Relaxed surfaces of CuZn2As2O8 (P-1)

Miller indices refer to the conventional cell with roughly a = 5.1 Å, b = 5.3 Å, c = 6.7 Å, alpha = 69.8°, beta = 86.7°, gamma = 67.9°. A slab's termination, or an adsorbate's site, needn't be the most stable one. Unless it was free, the lattice is the bulk crystal's, which may come from another functional.

A (001) slab (8 As, 4 Cu, 32 O and 8 Zn atoms), relaxed in r2SCAN:
52
Lattice="5.0731 0 0 -1.0897 9.83 0 0 0 25.1229" pbc="T T F"
O 2.651 2.027 7.043
O -0.43 6.942 7.043
O 2.196 4.779 7.108
O -0.885 9.694 7.108
Zn 3.51 0.426 7.65
Zn 0.429 5.341 7.65
As 2.83 3.451 7.902
As -0.252 8.366 7.901
O 4.498 3.733 8.283
O 1.417 8.648 8.283
Cu 0.393 2.357 9.422
O 1.987 3.366 9.413
Cu 2.384 7.272 9.422
O 3.979 8.281 9.412
O 3.896 1.305 9.458
O 0.815 6.22 9.458
O 1.322 0.906 10.465
O 3.313 5.821 10.464
As 2.972 1.102 10.882
As -0.11 6.017 10.882
Zn 2.34 4.235 11.332
Zn -0.741 9.15 11.331
O 0.443 4.632 11.621
O 2.435 9.547 11.621
O 3.166 2.48 11.837
O 0.084 7.395 11.836
O 2.982 4.597 13.286
O -0.1 9.512 13.287
O 0.631 2.445 13.502
O 2.623 7.36 13.502
Zn 3.807 2.841 13.791
Zn 0.726 7.756 13.791
As 1.184 1.059 14.241
As 3.176 5.974 14.241
O 2.834 1.256 14.659
O -0.247 6.171 14.658
O 0.26 0.856 15.665
O 4.16 3.71 15.71
Cu 0.682 4.72 15.701
O 2.251 5.771 15.664
O 1.079 8.625 15.711
Cu 2.674 9.634 15.701
O 1.649 3.344 16.84
O 3.641 8.259 16.84
As 3.318 3.626 17.221
As 0.237 8.541 17.222
Zn 0.646 1.735 17.473
Zn 2.637 6.65 17.473
O 3.951 2.297 18.014
O 0.87 7.212 18.015
O 1.505 0.134 18.08
O 3.496 5.049 18.08

A (001) slab with OH added as an adsorbate (8 As, 4 Cu, 1 H, 33 O and 8 Zn atoms, net moment 1 μB), relaxed in r2SCAN with the first 36 atoms held:
54
Lattice="5.0731 0 0 -1.0897 9.83 0 0 0 25.1229" pbc="T T F"
O 2.651 2.027 5.793
O -0.43 6.942 5.793
O 2.196 4.779 5.858
O -0.885 9.694 5.858
Zn 3.51 0.426 6.4
Zn 0.429 5.341 6.4
As 2.83 3.451 6.652
As -0.252 8.366 6.651
O 4.498 3.733 7.033
O 1.417 8.648 7.033
O 3.896 1.305 8.208
Cu 0.393 2.357 8.172
O 1.987 3.366 8.163
O 0.815 6.22 8.208
Cu 2.384 7.272 8.172
O 3.979 8.281 8.162
O 1.322 0.906 9.215
O 3.313 5.821 9.214
As 2.972 1.102 9.632
As -0.11 6.017 9.632
Zn 2.34 4.235 10.082
Zn -0.741 9.15 10.081
O 0.443 4.632 10.371
O 2.435 9.547 10.371
O 3.166 2.48 10.587
O 0.084 7.395 10.586
O 2.982 4.597 12.036
O -0.1 9.512 12.037
O 0.631 2.445 12.252
O 2.623 7.36 12.252
Zn 3.807 2.841 12.541
Zn 0.726 7.756 12.541
As 1.184 1.059 12.991
As 3.176 5.974 12.991
O 2.834 1.256 13.409
O -0.247 6.171 13.408
Cu 0.65 4.762 14.344
O 0.287 0.858 14.424
O 4.157 3.838 14.399
O 2.156 5.846 14.375
O 1.087 8.631 14.452
Cu 2.673 9.678 14.472
O 1.683 3.377 14.982
O 3.637 8.275 15.567
As 3.136 3.62 16.034
As 0.23 8.575 15.959
Zn 0.75 1.865 16.233
Zn 2.615 6.694 16.231
O 3.965 2.232 16.488
O 3.563 5.113 16.682
O 1.503 0.157 16.818
O 0.855 7.239 16.758
O 1.821 3.185 17.37
H 2.3 2.771 18.099

A (001) slab with OH added as an adsorbate (8 As, 4 Cu, 1 H, 33 O and 8 Zn atoms, net moment 1 μB), relaxed in r2SCAN with the first 36 atoms held:
54
Lattice="5.0731 0 0 -1.0897 9.83 0 0 0 25.1229" pbc="T T F"
O 2.651 2.027 5.793
O -0.43 6.942 5.793
O 2.196 4.779 5.858
O -0.885 9.694 5.858
Zn 3.51 0.426 6.4
Zn 0.429 5.341 6.4
As 2.83 3.451 6.652
As -0.252 8.366 6.651
O 4.498 3.733 7.033
O 1.417 8.648 7.033
O 3.896 1.305 8.208
Cu 0.393 2.357 8.172
O 1.987 3.366 8.163
O 0.815 6.22 8.208
Cu 2.384 7.272 8.172
O 3.979 8.281 8.162
O 1.322 0.906 9.215
O 3.313 5.821 9.214
As 2.972 1.102 9.632
As -0.11 6.017 9.632
Zn 2.34 4.235 10.082
Zn -0.741 9.15 10.081
O 0.443 4.632 10.371
O 2.435 9.547 10.371
O 3.166 2.48 10.587
O 0.084 7.395 10.586
O 2.982 4.597 12.036
O -0.1 9.512 12.037
O 0.631 2.445 12.252
O 2.623 7.36 12.252
Zn 3.807 2.841 12.541
Zn 0.726 7.756 12.541
As 1.184 1.059 12.991
As 3.176 5.974 12.991
O 2.834 1.256 13.409
O -0.247 6.171 13.408
O 0.248 0.856 14.405
O 4.126 3.714 14.41
O 2.278 5.793 14.442
Cu 0.683 4.708 14.5
O 1.084 8.627 14.52
Cu 2.669 9.643 14.462
O 1.726 3.255 15.347
O 3.666 8.309 15.655
As 3.321 3.776 15.987
As 0.251 8.665 16.046
Zn 0.594 1.851 16.169
O -0.179 5.137 16.188
Zn 2.611 6.761 16.258
O 1.484 0.305 16.822
O 3.979 2.484 16.824
O 2.67 4.982 17.023
H 0.404 5.067 16.964
O 0.959 7.478 16.974

A (001) slab with OH added as an adsorbate (8 As, 4 Cu, 1 H, 33 O and 8 Zn atoms, net moment 1 μB), relaxed in r2SCAN with the first 36 atoms held:
54
Lattice="5.0731 0 0 -1.0897 9.83 0 0 0 25.1229" pbc="T T F"
O 2.651 2.027 5.793
O -0.43 6.942 5.793
O 2.196 4.779 5.858
O -0.885 9.694 5.858
Zn 3.51 0.426 6.4
Zn 0.429 5.341 6.4
As 2.83 3.451 6.652
As -0.252 8.366 6.651
O 4.498 3.733 7.033
O 1.417 8.648 7.033
O 3.896 1.305 8.208
Cu 0.393 2.357 8.172
O 1.987 3.366 8.163
O 0.815 6.22 8.208
Cu 2.384 7.272 8.172
O 3.979 8.281 8.162
O 1.322 0.906 9.215
O 3.313 5.821 9.214
As 2.972 1.102 9.632
As -0.11 6.017 9.632
Zn 2.34 4.235 10.082
Zn -0.741 9.15 10.081
O 0.443 4.632 10.371
O 2.435 9.547 10.371
O 3.166 2.48 10.587
O 0.084 7.395 10.586
O 2.982 4.597 12.036
O -0.1 9.512 12.037
O 0.631 2.445 12.252
O 2.623 7.36 12.252
Zn 3.807 2.841 12.541
Zn 0.726 7.756 12.541
As 1.184 1.059 12.991
As 3.176 5.974 12.991
O 2.834 1.256 13.409
O -0.247 6.171 13.408
O 0.25 0.825 14.405
O 2.288 5.779 14.421
O 4.133 3.728 14.508
Cu 0.644 4.777 14.498
Cu 2.662 9.618 14.52
O 1.083 8.59 14.632
O 1.603 3.313 15.47
O 3.645 8.284 15.749
As 3.215 3.63 15.976
As 0.206 8.702 16.126
Zn 0.514 1.844 16.174
O 0.481 5.918 16.179
Zn 2.461 6.654 16.284
O 3.844 2.309 16.782
O 1.425 0.354 16.871
H -0.058 5.618 16.931
O 3.253 4.992 16.954
O 1.05 7.724 17.241

A (001) slab with OH added as an adsorbate (8 As, 4 Cu, 1 H, 33 O and 8 Zn atoms, net moment 1 μB), relaxed in r2SCAN with the first 36 atoms held:
54
Lattice="5.0731 0 0 -1.0897 9.83 0 0 0 25.1229" pbc="T T F"
O 2.651 2.027 5.793
O -0.43 6.942 5.793
O 2.196 4.779 5.858
O -0.885 9.694 5.858
Zn 3.51 0.426 6.4
Zn 0.429 5.341 6.4
As 2.83 3.451 6.652
As -0.252 8.366 6.651
O 4.498 3.733 7.033
O 1.417 8.648 7.033
O 3.896 1.305 8.208
Cu 0.393 2.357 8.172
O 1.987 3.366 8.163
O 0.815 6.22 8.208
Cu 2.384 7.272 8.172
O 3.979 8.281 8.162
O 1.322 0.906 9.215
O 3.313 5.821 9.214
As 2.972 1.102 9.632
As -0.11 6.017 9.632
Zn 2.34 4.235 10.082
Zn -0.741 9.15 10.081
O 0.443 4.632 10.371
O 2.435 9.547 10.371
O 3.166 2.48 10.587
O 0.084 7.395 10.586
O 2.982 4.597 12.036
O -0.1 9.512 12.037
O 0.631 2.445 12.252
O 2.623 7.36 12.252
Zn 3.807 2.841 12.541
Zn 0.726 7.756 12.541
As 1.184 1.059 12.991
As 3.176 5.974 12.991
O 2.834 1.256 13.409
O -0.247 6.171 13.408
O 0.268 0.872 14.44
Cu 0.728 4.739 14.354
O 2.202 5.812 14.383
O 4.24 3.776 14.476
O 1.018 8.638 14.499
Cu 2.628 9.672 14.519
O 1.724 3.438 15.079
O 3.53 8.142 15.487
As 3.396 3.525 16.006
As 0.104 8.428 15.96
Zn 1.023 1.709 16.182
Zn 2.533 6.591 16.238
O 2.972 1.917 16.331
O 0.696 7.024 16.665
O 3.105 4.909 16.925
O -0.12 3.119 17.005
O 0.116 9.75 16.957
H 0.338 3.921 17.29

A (001) slab (8 As, 4 Cu, 32 O and 8 Zn atoms), relaxed in r2SCAN with the first 36 atoms held:
52
Lattice="5.0731 0 0 -1.0897 9.83 0 0 0 25.1229" pbc="T T F"
O 2.651 2.027 5.793
O -0.43 6.942 5.793
O 2.196 4.779 5.858
O -0.885 9.694 5.858
Zn 3.51 0.426 6.4
Zn 0.429 5.341 6.4
As 2.83 3.451 6.652
As -0.252 8.366 6.651
O 4.498 3.733 7.033
O 1.417 8.648 7.033
O 3.896 1.305 8.208
Cu 0.393 2.357 8.172
O 1.987 3.366 8.163
O 0.815 6.22 8.208
Cu 2.384 7.272 8.172
O 3.979 8.281 8.162
O 1.322 0.906 9.215
O 3.313 5.821 9.214
As 2.972 1.102 9.632
As -0.11 6.017 9.632
Zn 2.34 4.235 10.082
Zn -0.741 9.15 10.081
O 0.443 4.632 10.371
O 2.435 9.547 10.371
O 3.166 2.48 10.587
O 0.084 7.395 10.586
O 2.982 4.597 12.036
O -0.1 9.512 12.037
O 0.631 2.445 12.252
O 2.623 7.36 12.252
Zn 3.807 2.841 12.541
Zn 0.726 7.756 12.541
As 1.184 1.059 12.991
As 3.176 5.974 12.991
O 2.834 1.256 13.409
O -0.247 6.171 13.408
O 4.123 3.7 14.434
Cu 0.635 4.745 14.438
O 2.249 5.764 14.406
O 0.334 0.859 14.471
O 1.114 8.621 14.491
Cu 2.712 9.655 14.517
O 1.539 3.428 15.528
O 3.654 8.174 15.562
As 3.245 3.585 15.908
As 0.248 8.389 15.971
Zn 1.376 1.571 16.14
Zn 2.677 6.559 16.221
O 3.451 2.069 16.571
O 0.852 7.008 16.688
O 3.532 4.947 16.833
O 0.391 9.725 16.965

A (001) slab (8 As, 4 Cu, 32 O and 8 Zn atoms), relaxed in HSE06+D4 with the first 36 atoms held:
52
Lattice="5.0731 0 0 -1.0897 9.83 0 0 0 25.1229" pbc="T T F"
O 2.651 2.027 5.793
O -0.43 6.942 5.793
O 2.196 4.779 5.858
O -0.885 9.694 5.858
Zn 3.51 0.426 6.4
Zn 0.429 5.341 6.4
As 2.83 3.451 6.652
As -0.252 8.366 6.651
O 4.498 3.733 7.033
O 1.417 8.648 7.033
O 3.896 1.305 8.208
Cu 0.393 2.357 8.172
O 1.987 3.366 8.163
O 0.815 6.22 8.208
Cu 2.384 7.272 8.172
O 3.979 8.281 8.162
O 1.322 0.906 9.215
O 3.313 5.821 9.214
As 2.972 1.102 9.632
As -0.11 6.017 9.632
Zn 2.34 4.235 10.082
Zn -0.741 9.15 10.081
O 0.443 4.632 10.371
O 2.435 9.547 10.371
O 3.166 2.48 10.587
O 0.084 7.395 10.586
O 2.982 4.597 12.036
O -0.1 9.512 12.037
O 0.631 2.445 12.252
O 2.623 7.36 12.252
Zn 3.807 2.841 12.541
Zn 0.726 7.756 12.541
As 1.184 1.059 12.991
As 3.176 5.974 12.991
O 2.834 1.256 13.409
O -0.247 6.171 13.408
O 0.26 0.854 14.4
Cu 0.681 4.719 14.434
O 2.252 5.769 14.399
Cu 2.673 9.634 14.434
O 4.156 3.719 14.455
O 1.075 8.634 14.455
O 1.654 3.347 15.57
O 3.646 8.262 15.57
As 3.312 3.625 15.949
As 0.23 8.54 15.95
Zn 0.645 1.739 16.216
Zn 2.637 6.654 16.216
O 3.941 2.297 16.733
O 0.86 7.212 16.733
O 1.499 0.126 16.806
O 3.491 5.041 16.805

A (001) slab with OH added as an adsorbate (8 As, 4 Cu, 1 H, 33 O and 8 Zn atoms, net moment 1 μB), relaxed in HSE06+D4 with the first 36 atoms held:
54
Lattice="5.0731 0 0 -1.0897 9.83 0 0 0 25.1229" pbc="T T F"
O 2.651 2.027 5.793
O -0.43 6.942 5.793
O 2.196 4.779 5.858
O -0.885 9.694 5.858
Zn 3.51 0.426 6.4
Zn 0.429 5.341 6.4
As 2.83 3.451 6.652
As -0.252 8.366 6.651
O 4.498 3.733 7.033
O 1.417 8.648 7.033
O 3.896 1.305 8.208
Cu 0.393 2.357 8.172
O 1.987 3.366 8.163
O 0.815 6.22 8.208
Cu 2.384 7.272 8.172
O 3.979 8.281 8.162
O 1.322 0.906 9.215
O 3.313 5.821 9.214
As 2.972 1.102 9.632
As -0.11 6.017 9.632
Zn 2.34 4.235 10.082
Zn -0.741 9.15 10.081
O 0.443 4.632 10.371
O 2.435 9.547 10.371
O 3.166 2.48 10.587
O 0.084 7.395 10.586
O 2.982 4.597 12.036
O -0.1 9.512 12.037
O 0.631 2.445 12.252
O 2.623 7.36 12.252
Zn 3.807 2.841 12.541
Zn 0.726 7.756 12.541
As 1.184 1.059 12.991
As 3.176 5.974 12.991
O 2.834 1.256 13.409
O -0.247 6.171 13.408
O 0.254 0.819 14.391
O 2.283 5.779 14.405
O 4.119 3.733 14.485
Cu 0.647 4.767 14.463
Cu 2.665 9.621 14.494
O 1.088 8.596 14.613
O 1.598 3.316 15.457
O 3.66 8.269 15.706
As 3.211 3.613 15.937
As 0.206 8.684 16.087
Zn 0.529 1.836 16.173
O 0.479 5.912 16.226
Zn 2.507 6.634 16.255
O 3.832 2.282 16.72
O 1.418 0.321 16.848
O 3.269 4.961 16.925
H -0.063 5.614 16.973
O 1.041 7.684 17.183
